Relaxed crystal structures

CaRuF6 (R-3), relaxed in r2SCAN:
{"group": "R-3", "cell": {"a": 5.289, "c": 14.83}, "sites": [["Ca", "3a", 0, 0, 0], ["Ru", "3b", 0, 0, 0.5], ["F", "18f", 0.0332, 0.3813, 0.2434]]}

CaMgF4 (I41/a), relaxed in r2SCAN:
{"group": "I4_1/a", "origin": 2, "cell": {"a": 5.225, "c": 10.879}, "sites": [["Ca", "4b", 0, 0.25, 0.625], ["Mg", "4a", 0, 0.25, 0.125], ["F", "16f", 0.1841, 0.9981, 0.2162]]}

CaMgF4 (C2/c), relaxed in r2SCAN:
{"group": "I2/a", "cell": {"a": 5.374, "b": 10.842, "c": 5.082, "beta": 97.34}, "sites": [["Ca", "4e", 0.25, 0.1124, 0], ["Mg", "4e", 0.25, 0.6618, 0], ["F", "8f", 0.3995, 0.5407, 0.25], ["F", "8f", 1.0121, 0.7211, 0.2461]]}

LiCaF3 (R3c), relaxed in r2SCAN:
{"group": "R3c", "cell": {"a": 5.4, "c": 13.604}, "sites": [["Ca", "6a", 0, 0, 0], ["Li", "6a", 0, 0, 0.2781], ["F", "18b", 1.0114, 0.4058, 0.043]]}

TlCaF3 (R3c), relaxed in r2SCAN:
{"group": "R3c", "cell": {"a": 6.286, "c": 15.309}, "sites": [["Ca", "6a", 0, 0, 0], ["Tl", "6a", 0, 0, 0.2608], ["F", "18b", 0.1228, 0.3452, 0.0764]]}

CaBeF4 (Cmcm), relaxed in r2SCAN:
{"group": "Cmcm", "cell": {"a": 6.842, "b": 6.018, "c": 6.94}, "sites": [["Ca", "4c", 0, 0.6347, 0.25], ["Be", "4c", 0, 0.1371, 0.25], ["F", "8g", 0.1805, 0.9843, 0.25], ["F", "8f", 0, 0.293, 0.0721]]}

CaBeF4 (P6222), relaxed in r2SCAN:
{"group": "P6_222", "cell": {"a": 6.862, "c": 6.28}, "sites": [["Ca", "3c", 0.5, 0, 0], ["Be", "3d", 0.5, 0, 0.5], ["F", "12k", 0.4437, 0.1417, 0.3494]]}
